Relaxed crystal structures

KLuZnSe3 (Cmcm), relaxed in r2SCAN+rVV10:
{"group": "Cmcm", "cell": {"a": 4.035, "b": 14.44, "c": 10.678}, "sites": [["K", "4c", 0, 0.2532, 0.25], ["Lu", "4a", 0, 0, 0], ["Zn", "4c", 0, 0.5382, 0.25], ["Se", "4c", 0, 0.9342, 0.25], ["Se", "8f", 0, 0.3721, 0.559]]}

RbYCdO3 (Cmcm), relaxed in r2SCAN+rVV10:
{"group": "Cmcm", "cell": {"a": 3.585, "b": 13.73, "c": 9.172}, "sites": [["Rb", "4c", 0, 0.3124, 0.25], ["Y", "4a", 0, 0, 0], ["Cd", "4c", 0, 0.5887, 0.25], ["O", "4c", 0, 0.9802, 0.25], ["O", "8f", 0, 0.3952, 0.5255]]}

KYCdO3 (Cmcm), relaxed in r2SCAN+rVV10:
{"group": "Cmcm", "cell": {"a": 3.575, "b": 13.474, "c": 9.095}, "sites": [["K", "4c", 0, 0.3246, 0.25], ["Y", "4a", 0, 0, 0], ["Cd", "4c", 0, 0.596, 0.25], ["O", "4c", 0, 0.9813, 0.25], ["O", "8f", 0, 0.3929, 0.5237]]}

NaYCdO3 (C2/m), relaxed in r2SCAN+rVV10:
{"group": "C2/m", "cell": {"a": 5.878, "b": 9.976, "c": 5.771, "beta": 110.36}, "sites": [["Y", "4g", 0, 0.1688, 0], ["Cd", "2b", 0, 0.5, 0], ["Cd", "2c", 0, 0, 0.5], ["Na", "4h", 0, 0.66, 0.5], ["O", "4i", 0.222, 0, 0.2357], ["O", "8j", 0.252, 0.3319, 0.2278]]}

CsYHgO3 (Cmcm), relaxed in r2SCAN+rVV10:
{"group": "Cmcm", "cell": {"a": 3.655, "b": 14.98, "c": 8.98}, "sites": [["Cs", "4c", 0, 0.3133, 0.25], ["Y", "4a", 0, 0, 0], ["Hg", "4c", 0, 0.5984, 0.25], ["O", "4c", 0, 0.9752, 0.25], ["O", "8f", 0, 0.4033, 0.5258]]}

CsYHgS3 (Cmcm), relaxed in r2SCAN+rVV10:
{"group": "Cmcm", "cell": {"a": 4.108, "b": 15.377, "c": 10.666}, "sites": [["Cs", "4c", 0, 0.2634, 0.25], ["Y", "4a", 0, 0, 0], ["Hg", "4c", 0, 0.555, 0.25], ["S", "4c", 0, 0.9463, 0.25], ["S", "8f", 0, 0.3809, 0.5387]]}

RbYHgS3 (Cmcm), relaxed in r2SCAN+rVV10:
{"group": "Cmcm", "cell": {"a": 4.094, "b": 14.643, "c": 10.638}, "sites": [["Rb", "4c", 0, 0.2633, 0.25], ["Y", "4a", 0, 0, 0], ["Hg", "4c", 0, 0.5557, 0.25], ["S", "4c", 0, 0.9412, 0.25], ["S", "8f", 0, 0.3748, 0.5399]]}

CsLaHgS3 (Cmcm), relaxed in r2SCAN+rVV10:
{"group": "Cmcm", "cell": {"a": 4.309, "b": 15.191, "c": 11.081}, "sites": [["Cs", "4c", 0, 0.2624, 0.25], ["La", "4a", 0, 0, 0], ["Hg", "4c", 0, 0.5501, 0.25], ["S", "4c", 0, 0.9437, 0.25], ["S", "8f", 0, 0.3762, 0.5503]]}
